Relaxed surfaces of Pt5PaSi (P4/mmm)

Miller indices refer to the conventional cell with roughly a = 4.1 Å, c = 7.1 Å. A slab's termination, or an adsorbate's site, needn't be the most stable one. Unless it was free, the lattice is the bulk crystal's, which may come from another functional.

A (001) slab (4 Pa, 20 Pt and 4 Si atoms), relaxed in r2SCAN:
28
Lattice="5.7955 0 0 0 5.7955 0 0 0 29.6036" pbc="T T F"
Si 0 0 8.109
Pt 1.493 1.493 9.211
Pt 4.303 1.493 9.211
Pt 1.493 4.303 9.211
Pt 4.303 4.303 9.211
Pa 2.898 0 11.219
Pa 0 2.898 11.219
Pt 0 0 11.348
Pt 2.898 2.898 11.291
Pt 1.45 1.45 13.365
Pt 4.346 1.45 13.365
Pt 1.45 4.346 13.365
Pt 4.346 4.346 13.365
Si 0 0 14.807
Si 2.898 2.898 14.797
Pt 1.448 1.448 16.239
Pt 4.348 1.448 16.239
Pt 1.448 4.348 16.239
Pt 4.348 4.348 16.239
Pt 0 0 18.313
Pt 2.898 2.898 18.255
Pa 2.898 0 18.384
Pa 0 2.898 18.384
Pt 1.405 1.405 20.393
Pt 4.391 1.405 20.393
Pt 1.405 4.391 20.393
Pt 4.391 4.391 20.393
Si 2.898 2.898 21.494

A (001) slab (2 Pa, 10 Pt and 2 Si atoms), relaxed in r2SCAN with the first 5 atoms held:
14
Lattice="4.098 0 0 0 4.098 0 0 0 28.1738" pbc="T T F"
Pt 2.049 0 13.372
Pt 0 2.049 13.372
Si 0 0 14.802
Pt 2.049 0 16.232
Pt 0 2.049 16.232
Si 0 0 7.803
Pt 2.049 0 9.117
Pt 0 2.049 9.117
Pt 0 0 11.296
Pa 2.049 2.049 11.26
Pt 0 0 18.302
Pa 2.049 2.049 18.364
Pt 2.049 0 20.258
Pt 0 2.049 20.258

A (112) slab (5 Pa, 25 Pt and 5 Si atoms), relaxed in r2SCAN:
35
Lattice="5.7955 0 0 0 9.1277 0 0 0 24.8779" pbc="T T F"
Pt 1.47 3.061 7.764
Pt 4.325 3.061 7.764
Pt 0 5.473 7.922
Pa 2.898 5.485 7.881
Si 2.898 0.904 8.006
Pt 1.51 7.94 8.254
Pt 4.285 7.94 8.254
Pt 1.442 1.102 10.004
Pt 4.354 1.102 10.004
Pa 0 3.641 10.121
Pt 2.898 3.619 10.241
Si 0 8.146 10.167
Pt 1.466 6.112 10.431
Pt 4.33 6.112 10.431
Pt 1.438 8.37 12.216
Pt 4.357 8.37 12.216
Pt 0 1.768 12.439
Pa 2.898 1.768 12.439
Si 2.898 6.332 12.439
Pt 1.438 4.294 12.662
Pt 4.357 4.294 12.662
Pt 1.466 6.552 14.447
Pt 4.33 6.552 14.447
Pt 2.898 9.045 14.637
Si 0 4.519 14.711
Pa 0 9.023 14.757
Pt 1.442 2.435 14.874
Pt 4.354 2.435 14.874
Pt 1.51 4.724 16.624
Pt 4.285 4.724 16.624
Si 2.898 2.633 16.871
Pt 0 7.191 16.956
Pa 2.898 7.179 16.997
Pt 1.47 0.475 17.114
Pt 4.325 0.475 17.114

A (113) slab (12 Pa, 60 Pt and 12 Si atoms), relaxed in r2SCAN:
84
Lattice="5.7955 0 0 0 22.3875 0 0 0 26.453" pbc="T T F"
Pt 1.496 4.893 7.456
Pt 4.299 4.893 7.456
Pt 1.44 15.714 8.132
Pt 4.356 15.714 8.132
Si 0 3.33 8.464
Pa 0 6.871 8.635
Pt 2.898 6.955 8.592
Pt 0 18.007 8.676
Pa 2.898 17.975 8.662
Pt 1.392 9.177 9.457
Pt 4.404 9.177 9.457
Pt 1.492 20.25 9.514
Pt 4.303 20.25 9.514
Si 0 11.222 9.602
Si 2.898 22.231 9.635
Pt 1.465 1.867 9.713
Pt 4.33 1.867 9.713
Pt 1.447 13.246 9.746
Pt 4.348 13.246 9.746
Pa 2.898 4.417 10.087
Pt 2.898 15.613 10.522
Pa 0 15.654 10.462
Pt 0 4.564 10.553
Pt 1.472 6.867 11.183
Pt 4.324 6.867 11.183
Pt 1.464 18.034 11.297
Pt 4.332 18.034 11.297
Si 2.898 8.927 11.364
Si 0 20.062 11.456
Pt 1.444 10.992 11.63
Pt 4.352 10.992 11.63
Pt 1.453 22.121 11.684
Pt 4.342 22.121 11.684
Pa 0 2.189 12.213
Pa 2.898 13.383 12.239
Pt 2.898 2.175 12.257
Pt 0 13.379 12.346
Pt 1.486 4.616 12.936
Pt 4.309 4.616 12.936
Pt 1.446 15.796 13.059
Pt 4.349 15.796 13.059
Si 0 6.646 13.158
Si 2.898 17.875 13.295
Pt 1.451 8.725 13.394
Pt 4.344 8.725 13.394
Pt 1.411 19.905 13.517
Pt 4.384 19.905 13.517
Pt 2.898 11.142 14.107
Pa 0 11.138 14.214
Pt 0 22.346 14.196
Pa 2.898 22.332 14.24
Pt 1.445 2.4 14.769
Pt 4.351 2.4 14.769
Pt 1.454 13.529 14.823
Pt 4.341 13.529 14.823
Si 2.898 4.459 14.997
Si 0 15.595 15.089
Pt 1.434 6.487 15.156
Pt 4.362 6.487 15.156
Pt 1.426 17.655 15.27
Pt 4.37 17.655 15.27
Pt 0 8.908 15.932
Pt 2.898 19.958 15.9
Pa 2.898 8.868 15.991
Pa 0 20.104 16.366
Pt 1.433 0.267 16.74
Pt 4.363 0.267 16.74
Pt 1.451 11.275 16.707
Pt 4.345 11.275 16.707
Si 0 2.29 16.818
Pt 1.406 4.271 16.939
Pt 4.39 4.271 16.939
Si 2.898 13.3 16.851
Pt 1.506 15.344 16.996
Pt 4.289 15.344 16.996
Pa 0 6.546 17.791
Pt 2.898 6.514 17.778
Pa 2.898 17.65 17.819
Pt 0 17.566 17.861
Si 2.898 21.191 17.989
Pt 1.458 8.807 18.321
Pt 4.338 8.807 18.321
Pt 1.402 19.628 18.997
Pt 4.394 19.628 18.997

A (111) slab (8 Pa, 40 Pt and 8 Si atoms), relaxed in r2SCAN:
56
Lattice="5.7955 0 0 0 15.2479 0 0 0 26.2211" pbc="T T F"
Si 0 2.976 8.058
Pt 1.467 1.253 8.642
Pt 4.328 1.253 8.642
Pt 1.481 8.915 8.812
Pt 4.314 8.915 8.812
Pa 0 14.032 8.97
Pt 2.898 14.067 8.987
Pt 0 6.518 9.099
Pa 2.898 6.631 9.054
Pt 1.479 4.122 9.541
Pt 4.316 4.122 9.541
Pt 1.458 11.689 9.492
Pt 4.337 11.689 9.492
Si 2.898 2.153 10.412
Si 0 9.908 10.495
Pt 1.434 0.223 11.211
Pt 4.362 0.223 11.211
Pt 1.458 7.896 11.372
Pt 4.337 7.896 11.372
Pa 2.898 13 11.624
Pa 0 5.457 11.721
Pt 2.898 5.432 11.765
Pt 0 13.025 11.764
Pt 1.457 2.968 12.247
Pt 4.339 2.968 12.247
Pt 1.439 10.595 12.37
Pt 4.356 10.595 12.37
Si 0 1.049 13.023
Si 2.898 8.691 13.198
Pt 1.458 14.394 13.852
Pt 4.337 14.394 13.852
Pt 1.441 6.773 13.974
Pt 4.354 6.773 13.974
Pt 0 4.309 14.456
Pa 2.898 4.284 14.5
Pt 2.898 11.964 14.457
Pa 0 11.989 14.597
Pt 1.44 1.845 14.849
Pt 4.356 1.845 14.849
Pt 1.464 9.518 15.011
Pt 4.331 9.518 15.011
Si 2.898 15.081 15.726
Si 0 7.588 15.809
Pt 1.419 5.619 16.68
Pt 4.377 5.619 16.68
Pt 1.439 13.3 16.729
Pt 4.356 13.3 16.729
Pt 2.898 3.223 17.122
Pa 0 3.11 17.167
Pt 0 10.922 17.234
Pa 2.898 10.956 17.251
Pt 1.417 0.826 17.409
Pt 4.379 0.826 17.409
Pt 1.43 8.488 17.579
Pt 4.365 8.488 17.579
Si 2.898 6.765 18.163
